Relaxed structures from a DFT study of these cases:
- MoCl5 adsorbed on a full inhibitor layer of ethanol (bound by EtOH + OH* → C2H5O* + H2O; 4.7 per nm²) on amorphous Ta2O5 with 4.7 OH per nm²
- the reaction [C2H5O]* + MoCl5 → Cl* + [C2H5O]MoCl4 at a full inhibitor layer of ethanol (bound by EtOH + OH* → C2H5O* + H2O; 4.7 per nm²) on amorphous Ta2O5 with 4.7 OH per nm²
- the reaction MoCl5 → MoCl4* + Cl* at a full inhibitor layer of ethanol (bound by EtOH + OH* → C2H5O* + H2O; 4.7 per nm²) on amorphous Ta2O5 with 4.7 OH per nm²
- MoCl5 adsorbed on a full inhibitor layer of ethanol (bound by EtOH + OH* → C2H5O* + H2O; 4.7 per nm²), less one molecule per cell, on amorphous Ta2O5 with 4.7 OH per nm²
- the reaction [C2H5O]* + MoCl5 → Cl* + [C2H5O]MoCl4 at a full inhibitor layer of ethanol (bound by EtOH + OH* → C2H5O* + H2O; 4.7 per nm²), less one molecule per cell, on amorphous Ta2O5 with 4.7 OH per nm²
- the reaction O-H* + MoCl5 → O-MoCl4* + HCl at a full inhibitor layer of ethanol (bound by EtOH + OH* → C2H5O* + H2O; 4.7 per nm²), less one molecule per cell, on amorphous Ta2O5 with 4.7 OH per nm²
- the reaction MoCl5 → MoCl4* + Cl* at a full inhibitor layer of ethanol (bound by EtOH + OH* → C2H5O* + H2O; 4.7 per nm²), less one molecule per cell, on amorphous Ta2O5 with 4.7 OH per nm²

They can include metastable forms and reference structures, such as a clean host or a free molecule. Learned potentials proposed many of the starting structures, and made any amorphous part.

A slab (C12Cl5H36MoO66Ta24, net moment 1 μB), relaxed in r2SCAN+rVV10 with the first 49 atoms held:
144
Lattice="11.1278 0 0 -0.443 11.4116 0 0 0 30" pbc="T T F"
H 3.724 9.519 6
H 2.882 7.387 6.176
O 2.842 9.295 6.318
O 2.924 6.495 6.567
H 0.595 9.244 6.573
H 1.854 0.684 7.546
O 0.745 9.534 7.479
H 6.773 5.905 7.679
O 9.882 7.999 7.74
O 7.698 6.181 7.752
O 4.599 10.291 7.785
O 2.536 0.328 8.125
O 4.84 5.154 8.054
Ta 2.679 9.712 8.248
Ta 3.183 6.081 8.387
O 7.596 0.341 8.471
O 9.711 10.951 8.577
H 5.228 4.593 8.747
O 1.61 5.16 8.701
O 10.525 2.332 8.774
O 10.202 5.142 8.752
Ta 9.133 6.652 8.841
O 3.209 7.957 8.753
Ta 5.841 0.005 9.033
O 1.934 2.64 8.963
Ta 10.502 9.309 9.037
O 4.866 1.625 9.154
Ta 9.224 1.087 9.33
Ta 0.371 3.85 9.551
O 7.918 2.576 9.663
O 1.227 9.525 9.707
Ta 3.028 1.444 9.814
O 8.508 8.423 9.819
O 3.427 10.754 9.916
O -0.254 7.551 10.129
O 3.652 5.793 10.381
O 8.093 5.995 10.474
O 5.946 4.169 10.618
O 5.814 10.594 10.649
Ta 7.89 4.029 10.814
O 9.86 3.814 10.904
O 9.649 0.663 11.041
O 5.704 8.032 10.97
O 10.435 9.963 11.014
O 1.763 1.004 11.234
O 3.557 2.826 11.165
O 1.224 3.877 11.188
Ta 7.494 7.897 11.373
O 2.809 8.551 11.393
Ta 4.332 4.62 11.552
Ta 0.791 8.409 11.592
Ta 4.329 9.557 11.606
Ta -0.24 11.409 12.222
O 7.783 9.39 12.431
O -0.05 2.043 12.479
O 1.329 6.816 12.545
O 8.011 3.557 12.601
Ta 1.956 2.669 12.686
O 1.005 9.996 12.704
O 10.269 8.115 12.798
O 3.635 10.968 12.751
Ta 10.093 3.625 12.935
O 9.974 5.475 12.894
O 5.37 5.571 12.855
O 2.983 4.535 13.004
O 7.72 6.8 12.981
O 4.865 8.872 13.392
O 1.547 0.895 13.716
O 3.573 2.154 13.712
O 0.803 3.919 13.747
O 9.656 11.145 13.658
Ta 1.82 5.768 14.132
Ta 9.684 6.954 14.096
Ta 8.224 10.078 14.197
O 6.577 10.92 14.244
Ta 3.346 0.369 14.308
Ta 6.546 5.875 14.284
O 3.151 7.058 14.588
O 9.531 3.186 14.715
O 0.141 6.449 14.937
O 8.551 8.371 14.939
O 8.365 5.595 15.102
Ta 4.322 8.448 15.114
O 6.292 4.212 15.154
O 4.926 0.663 15.398
O 5.739 7.076 15.391
O 3.051 9.863 15.387
Cl 0.287 9.355 15.59
O 7.425 1.892 15.795
Ta 8.037 3.646 15.755
O 2.072 4.881 15.816
H 9.937 1.114 15.892
Ta 6.588 0.194 16.093
H 1.045 3.136 16.096
O 8.189 10.941 16.136
O 5.707 9.536 16.409
C 9.748 0.329 16.629
Cl 2.216 0.637 16.566
C 1.213 4.089 16.611
H 0.241 4.603 16.672
H 10.17 11.087 16.651
H 7.418 8.476 16.874
O 3.402 8.062 17.047
H 4.537 6.383 17.232
Mo 1.928 9.431 17.222
C 6.488 8.744 17.375
O 8.411 3.99 17.528
H 2.826 6.153 17.52
H 5.93 7.83 17.545
C 3.663 6.81 17.73
H 8.865 6.631 17.759
O 6.35 0.616 17.888
H 2.813 3.495 17.91
C 9.522 0.916 17.998
H 8.665 1.582 18.03
C 1.782 3.84 17.992
Cl 0.86 7.497 18.024
H 10.415 1.491 18.255
H 5.371 3.055 18.264
H 1.212 3.054 18.493
H 10.069 4.589 18.567
H 1.752 4.736 18.614
C 8.981 4.67 18.642
H 7.44 10.242 18.625
H 4.145 1.847 18.69
C 8.539 6.113 18.662
H 7.452 6.178 18.739
C 6.772 9.391 18.706
H 9.412 0.143 18.758
Cl 3.406 10.344 18.798
Cl 0.385 10.355 18.754
C 5.083 2.305 19.005
C 6.153 1.242 19.128
C 3.908 6.966 19.211
H 5.861 9.692 19.217
H 7.277 8.635 19.313
H 4.771 7.594 19.424
H 7.108 1.672 19.452
H 8.657 4.136 19.54
H 8.984 6.624 19.518
H 4.096 5.968 19.617
H 3.042 7.385 19.72
H 5.863 0.481 19.859
H 4.929 2.801 19.966

A slab (C12Cl5H36MoO66Ta24, net moment 1 μB), relaxed in r2SCAN+rVV10 with the first 49 atoms held:
144
Lattice="11.1278 0 0 -0.443 11.4116 0 0 0 30" pbc="T T F"
H 3.724 9.519 6
H 2.882 7.387 6.176
O 2.842 9.295 6.318
O 2.924 6.495 6.567
H 0.595 9.244 6.573
H 1.854 0.684 7.546
O 0.745 9.534 7.479
H 6.773 5.905 7.679
O 9.882 7.999 7.74
O 7.698 6.181 7.752
O 4.599 10.291 7.785
O 2.536 0.328 8.125
O 4.84 5.154 8.054
Ta 2.679 9.712 8.248
Ta 3.183 6.081 8.387
O 7.596 0.341 8.471
O 9.711 10.951 8.577
H 5.228 4.593 8.747
O 1.61 5.16 8.701
O 10.525 2.332 8.774
O 10.202 5.142 8.752
Ta 9.133 6.652 8.841
O 3.209 7.957 8.753
Ta 5.841 0.005 9.033
O 1.934 2.64 8.963
Ta 10.502 9.309 9.037
O 4.866 1.625 9.154
Ta 9.224 1.087 9.33
Ta 0.371 3.85 9.551
O 7.918 2.576 9.663
O 1.227 9.525 9.707
Ta 3.028 1.444 9.814
O 8.508 8.423 9.819
O 3.427 10.754 9.916
O -0.254 7.551 10.129
O 3.652 5.793 10.381
O 8.093 5.995 10.474
O 5.946 4.169 10.618
O 5.814 10.594 10.649
Ta 7.89 4.029 10.814
O 9.86 3.814 10.904
O 9.649 0.663 11.041
O 5.704 8.032 10.97
O 10.435 9.963 11.014
O 1.763 1.004 11.234
O 3.557 2.826 11.165
O 1.224 3.877 11.188
Ta 7.494 7.897 11.373
O 2.809 8.551 11.393
Ta 4.331 4.622 11.55
Ta 0.795 8.405 11.587
Ta 4.334 9.556 11.597
Ta -0.24 11.407 12.224
O 7.786 9.397 12.419
O -0.053 2.045 12.481
O 1.315 6.785 12.493
O 8.015 3.549 12.601
Ta 1.951 2.679 12.686
O 1.005 9.993 12.708
O 3.635 10.984 12.731
O 5.359 5.599 12.844
O 10.278 8.108 12.812
Ta 10.09 3.621 12.949
O 9.962 5.474 12.909
O 2.965 4.546 12.972
O 7.715 6.812 12.987
O 4.895 8.906 13.382
O 1.54 0.893 13.717
O 3.559 2.165 13.718
O 9.661 11.144 13.667
O 0.804 3.915 13.774
Ta 1.809 5.787 14.111
Ta 9.682 6.955 14.107
Ta 8.209 10.093 14.183
O 6.572 10.954 14.22
Ta 3.333 0.358 14.284
Ta 6.514 5.907 14.287
O 3.057 7.203 14.478
O 9.531 3.197 14.732
O 8.545 8.384 14.93
O 0.145 6.423 14.951
O 6.257 4.228 15.114
O 8.332 5.614 15.11
Ta 4.278 8.482 15.082
O 4.887 0.688 15.409
O 5.642 7.065 15.396
O 3.036 9.915 15.371
Cl 0.28 9.318 15.631
O 7.387 1.906 15.717
Ta 7.998 3.654 15.724
O 2.402 4.948 15.692
Ta 6.56 0.212 16.068
O 8.121 10.913 16.118
H 10.471 0.244 16.229
H 2.797 3.023 16.192
O 5.66 9.553 16.391
H 0.353 3.393 16.525
Cl 2.157 0.603 16.567
C 2.433 3.94 16.663
H 7.346 8.434 16.813
C 9.278 11.26 16.918
O 3.303 8.09 17.024
H 4.363 6.368 17.23
C 1.06 3.749 17.278
C 6.443 8.745 17.338
Mo 1.919 9.519 17.256
H 9.657 10.329 17.335
H 3.166 4.21 17.432
O 8.294 3.968 17.515
H 5.856 7.855 17.536
H 8.901 1.711 17.67
H 0.703 4.703 17.675
H 2.66 6.266 17.673
H 9.149 6.498 17.809
C 3.555 6.872 17.766
O 6.384 0.674 17.86
C 9.465 0.852 18.019
H 5.416 3.149 18.041
H 1.109 3.017 18.086
Cl 0.793 7.649 18.183
H 10.436 1.203 18.367
H 4.174 1.981 18.527
H 7.524 6.321 18.505
H 7.503 10.207 18.544
C 8.579 6.075 18.638
C 8.758 4.578 18.711
C 6.799 9.391 18.654
Cl 3.526 10.402 18.733
C 5.11 2.453 18.827
H 9.808 4.301 18.84
H 8.944 0.422 18.874
Cl 0.519 10.505 18.898
C 6.176 1.399 19.043
C 3.9 7.087 19.221
H 5.923 9.743 19.194
H 7.129 1.853 19.337
H 7.289 8.618 19.254
H 4.798 7.685 19.36
H 8.183 4.146 19.535
H 8.935 6.538 19.56
H 4.944 3.015 19.749
H 4.069 6.1 19.66
H 5.877 0.698 19.83
H 3.081 7.563 19.757

A slab (C12Cl5H36MoO66Ta24, net moment 1 μB), relaxed in r2SCAN+rVV10 with the first 49 atoms held:
144
Lattice="11.1278 0 0 -0.443 11.4116 0 0 0 30" pbc="T T F"
H 3.724 9.519 6
H 2.882 7.387 6.176
O 2.842 9.295 6.318
O 2.924 6.495 6.567
H 0.595 9.244 6.573
H 1.854 0.684 7.546
O 0.745 9.534 7.479
H 6.773 5.905 7.679
O 9.882 7.999 7.74
O 7.698 6.181 7.752
O 4.599 10.291 7.785
O 2.536 0.328 8.125
O 4.84 5.154 8.054
Ta 2.679 9.712 8.248
Ta 3.183 6.081 8.387
O 7.596 0.341 8.471
O 9.711 10.951 8.577
H 5.228 4.593 8.747
O 1.61 5.16 8.701
O 10.525 2.332 8.774
O 10.202 5.142 8.752
Ta 9.133 6.652 8.841
O 3.209 7.957 8.753
Ta 5.841 0.005 9.033
O 1.934 2.64 8.963
Ta 10.502 9.309 9.037
O 4.866 1.625 9.154
Ta 9.224 1.087 9.33
Ta 0.371 3.85 9.551
O 7.918 2.576 9.663
O 1.227 9.525 9.707
Ta 3.028 1.444 9.814
O 8.508 8.423 9.819
O 3.427 10.754 9.916
O -0.254 7.551 10.129
O 3.652 5.793 10.381
O 8.093 5.995 10.474
O 5.946 4.169 10.618
O 5.814 10.594 10.649
Ta 7.89 4.029 10.814
O 9.86 3.814 10.904
O 9.649 0.663 11.041
O 5.704 8.032 10.97
O 10.435 9.963 11.014
O 1.763 1.004 11.234
O 3.557 2.826 11.165
O 1.224 3.877 11.188
Ta 7.494 7.897 11.373
O 2.809 8.551 11.393
Ta 4.324 4.614 11.551
Ta 0.818 8.405 11.56
Ta 4.374 9.517 11.616
Ta -0.211 11.389 12.223
O 1.261 6.768 12.438
O 7.726 9.395 12.473
O 3.777 11.209 12.503
O -0.036 2.011 12.56
O 8.005 3.493 12.562
Ta 1.955 2.713 12.717
O 0.988 9.971 12.736
O 10.226 8.082 12.752
Ta 10.047 3.58 12.936
O 2.917 4.6 12.948
O 5.374 5.549 12.864
O 9.93 5.424 13.026
O 7.707 6.822 13.014
O 4.817 8.999 13.363
O 3.568 2.297 13.694
O 9.662 11.123 13.68
O 1.636 0.861 13.783
O 0.757 3.917 13.809
Ta 3.491 0.372 14.08
Ta 1.777 5.83 14.077
Ta 9.66 7.005 14.11
Ta 8.173 10.149 14.194
Ta 6.518 5.914 14.298
O 3.067 7.179 14.308
O 6.576 11.126 14.295
O 9.313 3.117 14.676
O 6.364 4.143 15.028
O 0.163 6.636 14.952
O 8.637 8.479 14.971
O 2.975 10.077 14.983
O 8.332 5.665 15.22
Ta 4.093 8.528 15.186
O 5.618 7.129 15.298
O 4.837 0.796 15.475
O 2.376 5.042 15.714
Ta 8.017 3.713 15.868
H 10.91 4.49 15.951
Ta 6.501 0.276 16.14
H -0.356 10.891 16.053
O 7.4 1.993 16.247
H 10.989 2.004 16.168
O 8.06 10.902 16.18
H 3.878 3.78 16.275
H 4.239 5.505 16.405
O 5.528 9.583 16.358
H 1.421 2.744 16.51
C 3.46 4.753 16.567
H 1.293 8.931 16.691
O 3.151 8.119 16.774
H 7.099 8.32 16.836
C 0.396 2.642 16.872
C 10.914 4.017 16.925
H 10.245 9.407 16.875
C 10.332 10.49 16.97
H 1.352 7.226 17.147
C 1.843 8.196 17.289
C 8.985 11.106 17.255
H 9.507 0.775 17.412
O 9.509 3.937 17.367
C 6.339 8.893 17.369
H 0.303 4.679 17.615
H -0.115 10.708 17.796
H 0.411 2.174 17.86
H 5.143 7.141 17.865
H 6.843 9.669 17.942
O 6.166 0.334 17.98
Cl 6.813 4.666 17.971
C 3.065 4.757 18.031
H 8.556 10.678 18.168
H 2.364 3.957 18.27
H 2.612 5.712 18.305
C 5.583 8.014 18.338
Cl 9.414 6.695 18.357
H 3.813 1.385 18.603
H 3.955 4.617 18.647
C 1.849 8.588 18.751
H 4.794 8.558 18.854
H 2.297 9.576 18.884
H 6.309 7.669 19.08
H 0.826 8.618 19.132
C 5.509 0.211 19.216
Mo 8.938 4.6 19.213
H 4.531 10.667 19.234
H 2.413 7.87 19.349
C 4.553 1.37 19.406
H 5.097 2.315 19.392
Cl 8.325 2.448 19.736
H 6.264 0.19 20.009
Cl -0.165 4.289 20.207
H 4.032 1.279 20.361
Cl 7.947 5.573 21.022

A slab (C10ClH31O65Ta24), relaxed in r2SCAN+rVV10 with the first 49 atoms held:
131
Lattice="11.1278 0 0 -0.443 11.4116 0 0 0 30" pbc="T T F"
H 3.724 9.519 6
H 2.882 7.387 6.176
O 2.842 9.295 6.318
O 2.924 6.495 6.567
H 0.595 9.244 6.573
H 1.854 0.684 7.546
O 0.745 9.534 7.479
H 6.773 5.905 7.679
O 9.882 7.999 7.74
O 7.698 6.181 7.752
O 4.599 10.291 7.785
O 2.536 0.328 8.125
O 4.84 5.154 8.054
Ta 2.679 9.712 8.248
Ta 3.183 6.081 8.387
O 7.596 0.341 8.471
O 9.711 10.951 8.577
H 5.228 4.593 8.747
O 1.61 5.16 8.701
O 10.525 2.332 8.774
O 10.202 5.142 8.752
Ta 9.133 6.652 8.841
O 3.209 7.957 8.753
Ta 5.841 0.005 9.033
O 1.934 2.64 8.963
Ta 10.502 9.309 9.037
O 4.866 1.625 9.154
Ta 9.224 1.087 9.33
Ta 0.371 3.85 9.551
O 7.918 2.576 9.663
O 1.227 9.525 9.707
Ta 3.028 1.444 9.814
O 8.508 8.423 9.819
O 3.427 10.754 9.916
O -0.254 7.551 10.129
O 3.652 5.793 10.381
O 8.093 5.995 10.474
O 5.946 4.169 10.618
O 5.814 10.594 10.649
Ta 7.89 4.029 10.814
O 9.86 3.814 10.904
O 9.649 0.663 11.041
O 5.704 8.032 10.97
O 10.435 9.963 11.014
O 1.763 1.004 11.234
O 3.557 2.826 11.165
O 1.224 3.877 11.188
Ta 7.494 7.897 11.373
O 2.809 8.551 11.393
Ta 4.319 4.609 11.55
Ta 0.817 8.4 11.561
Ta 4.374 9.517 11.621
Ta -0.204 11.392 12.213
O 1.245 6.751 12.42
O 7.74 9.411 12.438
O 3.769 11.215 12.507
O -0.042 2.02 12.553
O 8.012 3.509 12.583
Ta 1.948 2.725 12.712
O 0.998 9.978 12.728
O 10.23 8.103 12.757
Ta 10.065 3.602 12.943
O 2.914 4.619 12.937
O 5.371 5.514 12.89
O 9.926 5.45 12.983
O 7.683 6.837 13.015
O 4.808 9.01 13.371
O 3.568 2.312 13.689
O 9.689 11.121 13.679
O 1.633 0.879 13.778
O 0.761 3.935 13.791
Ta 3.482 0.391 14.079
Ta 1.777 5.852 14.083
Ta 9.657 7.004 14.097
Ta 8.194 10.147 14.164
O 6.589 11.129 14.24
Ta 6.481 5.952 14.32
O 2.98 7.281 14.327
O 9.412 3.179 14.733
O 0.147 6.618 14.954
O 8.62 8.478 14.959
O 2.957 10.113 15.02
O 6.295 4.265 15.229
O 8.318 5.677 15.169
Ta 4.065 8.564 15.206
O 5.585 7.186 15.297
O 4.827 0.819 15.476
O 2.422 5.015 15.646
Ta 8.029 3.744 15.829
H 3.833 3.586 15.974
H -0.324 10.377 15.998
Ta 6.509 0.28 16.067
O 7.372 2.021 16.107
H 1.571 2.504 16.074
O 8.119 10.956 16.102
O 5.527 9.668 16.379
C 3.002 4.066 16.503
H 1.237 8.55 16.694
H 9.915 0.932 16.766
O 3.22 8.094 16.83
C 1.979 3.032 16.938
C 10.323 10.373 16.98
C 9.15 11.327 17.021
H 6.521 8.009 17.103
H 1.606 6.906 17.221
H 10.008 9.355 17.211
C 1.904 7.954 17.327
H 3.411 4.595 17.374
H 1.149 3.507 17.466
C 6.241 8.994 17.472
H 2.449 2.303 17.603
H 7.159 9.554 17.639
H -0.059 10.684 17.715
O 6.418 0.418 17.956
Cl 8.713 4.253 17.972
H 8.709 11.354 18.024
H 5.515 2.907 18.264
H 4.63 8.187 18.668
C 1.806 8.406 18.768
C 5.444 8.899 18.752
H 7.637 1.751 18.916
H 2.149 9.437 18.872
H 5.042 9.871 19.033
C 6.664 1.266 19.054
H 0.765 8.352 19.097
C 5.57 2.307 19.175
H 4.602 1.828 19.329
H 2.405 7.776 19.425
H 6.119 8.565 19.544
H 6.718 0.651 19.96
H 5.77 2.973 20.017

A molecule (C2Cl4H5MoO, net moment 1 μB), relaxed in r2SCAN+rVV10:
13
C2Cl4H5MoO
C 1.194 -0.594 -1.315
C 0.691 0.76 -0.889
O 0.233 0.731 0.473
H 2.016 -0.923 -0.68
H 1.554 -0.533 -2.343
H 0.39 -1.33 -1.277
H 1.469 1.525 -0.915
H -0.17 1.085 -1.482
Mo -1.098 0.033 1.451
Cl 0.137 -0.023 3.407
Cl -2.433 0.021 -0.469
Cl -1.424 -2.193 1.611
Cl -2.56 1.443 2.429

A slab (C10Cl5H32MoO66Ta24, net moment 1 μB), relaxed in r2SCAN+rVV10 with the first 49 atoms held:
138
Lattice="11.1278 0 0 -0.443 11.4116 0 0 0 30" pbc="T T F"
H 3.724 9.519 6
H 2.882 7.387 6.176
O 2.842 9.295 6.318
O 2.924 6.495 6.567
H 0.595 9.244 6.573
H 1.854 0.684 7.546
O 0.745 9.534 7.479
H 6.773 5.905 7.679
O 9.882 7.999 7.74
O 7.698 6.181 7.752
O 4.599 10.291 7.785
O 2.536 0.328 8.125
O 4.84 5.154 8.054
Ta 2.679 9.712 8.248
Ta 3.183 6.081 8.387
O 7.596 0.341 8.471
O 9.711 10.951 8.577
H 5.228 4.593 8.747
O 1.61 5.16 8.701
O 10.525 2.332 8.774
O 10.202 5.142 8.752
Ta 9.133 6.652 8.841
O 3.209 7.957 8.753
Ta 5.841 0.005 9.033
O 1.934 2.64 8.963
Ta 10.502 9.309 9.037
O 4.866 1.625 9.154
Ta 9.224 1.087 9.33
Ta 0.371 3.85 9.551
O 7.918 2.576 9.663
O 1.227 9.525 9.707
Ta 3.028 1.444 9.814
O 8.508 8.423 9.819
O 3.427 10.754 9.916
O -0.254 7.551 10.129
O 3.652 5.793 10.381
O 8.093 5.995 10.474
O 5.946 4.169 10.618
O 5.814 10.594 10.649
Ta 7.89 4.029 10.814
O 9.86 3.814 10.904
O 9.649 0.663 11.041
O 5.704 8.032 10.97
O 10.435 9.963 11.014
O 1.763 1.004 11.234
O 3.557 2.826 11.165
O 1.224 3.877 11.188
Ta 7.494 7.897 11.373
O 2.809 8.551 11.393
Ta 4.325 4.622 11.562
Ta 0.795 8.384 11.58
Ta 4.36 9.522 11.569
Ta -0.215 11.39 12.221
O -0.044 2.015 12.543
O 1.28 6.778 12.494
O 7.698 9.401 12.464
O 3.777 11.147 12.538
O 7.998 3.503 12.58
Ta 1.945 2.712 12.696
O 10.215 8.076 12.727
O 0.998 9.973 12.722
O 5.358 5.576 12.867
Ta 10.035 3.581 12.966
O 2.921 4.595 12.962
O 9.939 5.426 13.007
O 7.695 6.827 13.002
O 4.821 8.954 13.358
O 3.569 2.256 13.65
O 9.691 11.105 13.691
O 1.609 0.862 13.787
O 0.76 3.912 13.78
Ta 3.453 0.362 14.09
Ta 1.734 5.772 14.135
Ta 9.637 7.007 14.103
Ta 8.168 10.181 14.174
O 6.659 11.305 14.205
Ta 6.484 5.954 14.324
O 3.009 7.145 14.498
O 9.416 3.154 14.74
O 8.655 8.498 14.948
O 0.13 6.626 14.969
O 2.917 10.026 15.001
Ta 4.107 8.553 15.073
O 6.289 4.258 15.158
O 8.313 5.697 15.167
O 5.637 7.22 15.306
O 4.751 0.798 15.482
O 2.237 4.909 15.726
Ta 8.017 3.747 15.843
H 1.236 2.355 15.855
Ta 6.481 0.325 16.056
H 1.761 8.231 16.111
O 5.432 9.731 16.094
O 7.993 10.807 16.145
O 7.336 2.029 16.187
H 10.993 0.213 16.343
H 3.447 3.426 16.406
C 2.505 3.914 16.685
C 1.38 2.904 16.786
H 5.925 9.238 16.805
H 0.437 3.396 17.034
C 2.062 8.074 17.145
H 9.302 9.588 17.148
O 3.524 8.005 17.178
C 10.397 0.247 17.258
H 9.951 1.24 17.338
C 8.882 10.593 17.252
H 1.683 7.095 17.438
O 8.639 4.205 17.529
H 10.785 5.804 17.545
H 1.615 2.189 17.579
H 2.656 4.407 17.652
H 0.401 9.225 17.73
H 1.91 10.148 17.717
Cl 5.175 5.467 17.838
H 8.329 6.213 17.85
O 6.355 0.27 17.925
C 1.466 9.185 17.974
H 11.063 0.102 18.111
H 8.288 10.613 18.166
C 8.83 5.375 18.339
Cl 6.683 8.258 18.264
C 10.305 5.646 18.514
H 5.551 2.607 18.929
Mo 4.525 7.393 18.929
H 7.702 1.347 19.024
H 10.804 4.82 19.022
H 1.566 9.018 19.044
H 10.44 6.548 19.117
C 6.744 0.83 19.164
H 8.329 5.192 19.293
C 5.686 1.797 19.648
Cl 2.581 6.398 19.667
H 4.733 1.283 19.782
Cl 4.139 9.466 19.807
H 6.891 0.012 19.876
H 5.982 2.233 20.604
Cl 5.557 6.686 20.866

A slab (C10Cl5H32MoO66Ta24, net moment 1 μB), relaxed in r2SCAN+rVV10 with the first 49 atoms held:
138
Lattice="11.1278 0 0 -0.443 11.4116 0 0 0 30" pbc="T T F"
H 3.724 9.519 6
H 2.882 7.387 6.176
O 2.842 9.295 6.318
O 2.924 6.495 6.567
H 0.595 9.244 6.573
H 1.854 0.684 7.546
O 0.745 9.534 7.479
H 6.773 5.905 7.679
O 9.882 7.999 7.74
O 7.698 6.181 7.752
O 4.599 10.291 7.785
O 2.536 0.328 8.125
O 4.84 5.154 8.054
Ta 2.679 9.712 8.248
Ta 3.183 6.081 8.387
O 7.596 0.341 8.471
O 9.711 10.951 8.577
H 5.228 4.593 8.747
O 1.61 5.16 8.701
O 10.525 2.332 8.774
O 10.202 5.142 8.752
Ta 9.133 6.652 8.841
O 3.209 7.957 8.753
Ta 5.841 0.005 9.033
O 1.934 2.64 8.963
Ta 10.502 9.309 9.037
O 4.866 1.625 9.154
Ta 9.224 1.087 9.33
Ta 0.371 3.85 9.551
O 7.918 2.576 9.663
O 1.227 9.525 9.707
Ta 3.028 1.444 9.814
O 8.508 8.423 9.819
O 3.427 10.754 9.916
O -0.254 7.551 10.129
O 3.652 5.793 10.381
O 8.093 5.995 10.474
O 5.946 4.169 10.618
O 5.814 10.594 10.649
Ta 7.89 4.029 10.814
O 9.86 3.814 10.904
O 9.649 0.663 11.041
O 5.704 8.032 10.97
O 10.435 9.963 11.014
O 1.763 1.004 11.234
O 3.557 2.826 11.165
O 1.224 3.877 11.188
Ta 7.494 7.897 11.373
O 2.809 8.551 11.393
Ta 4.319 4.613 11.555
Ta 0.821 8.404 11.554
Ta 4.374 9.519 11.607
Ta -0.19 11.392 12.209
O 1.249 6.753 12.417
O 7.709 9.404 12.463
O 3.79 11.218 12.506
O -0.052 2.014 12.578
O 8.007 3.47 12.566
Ta 1.942 2.726 12.719
O 10.223 8.087 12.742
O 1.004 9.972 12.721
O 2.906 4.618 12.944
O 5.368 5.546 12.873
Ta 10.019 3.582 12.963
O 9.893 5.424 13.041
O 7.698 6.836 13.028
O 4.819 8.992 13.341
O 3.57 2.325 13.688
O 9.729 11.088 13.691
O 1.657 0.875 13.774
O 0.738 3.927 13.8
Ta 3.52 0.405 14.081
Ta 1.725 5.832 14.073
Ta 9.634 7.035 14.108
O 7.205 0.004 14.195
Ta 8.193 10.194 14.156
Ta 6.502 5.929 14.312
O 2.959 7.246 14.362
O 9.338 3.219 14.769
O 6.409 4.153 15.031
O 0.135 6.634 14.955
O 8.655 8.516 14.973
O 2.972 10.114 15.003
Ta 4.06 8.548 15.158
O 8.31 5.74 15.279
O 5.573 7.111 15.313
O 4.894 0.842 15.436
H 4.128 3.958 15.6
O 2.374 4.992 15.647
O 5.684 9.68 15.906
Ta 6.601 0.375 16.041
Ta 8.041 3.817 15.954
O 8.103 10.866 16.135
H 0.022 0.154 16.247
O 7.447 2.069 16.343
C 3.417 4.344 16.335
H 10.895 3.971 16.481
H 6.228 9.129 16.481
H 2.308 2.513 16.57
O 3.511 8.19 16.92
H 0.858 8.375 16.926
H 3.93 5.087 16.957
C 10.568 0.266 17.165
H 10.154 1.275 17.191
C 2.9 3.198 17.183
H 9.389 9.636 17.163
C 9.006 10.659 17.227
H 10.635 6.379 17.319
C 10.66 4.243 17.513
H 1.094 5.653 17.459
H 1.541 9.892 17.522
H 3.743 2.643 17.602
O 9.192 4.19 17.646
C 0.073 5.609 17.838
C 1.365 8.844 17.771
O 6.302 0.058 17.87
H 0.107 0.144 18.022
H 2.279 3.552 18.008
Cl 6.383 4.541 17.966
C 2.679 8.143 18.049
H -0.075 3.469 18.174
H 8.436 10.761 18.156
H 2.519 7.092 18.314
H 0.714 8.792 18.647
H 5.323 9.625 18.577
H 0.069 5.816 18.906
H 3.2 8.614 18.89
C 5.489 10.646 18.947
H 3.413 11.211 18.879
Cl 8.423 6.666 19.25
Cl 8.077 2.114 19.484
Mo 8.221 4.393 19.516
C 4.234 11.188 19.599
H 6.317 10.617 19.664
H 4.849 0.79 19.962
H 3.942 10.56 20.443
Cl 10.134 4.319 20.784
Cl 6.84 4.544 21.313
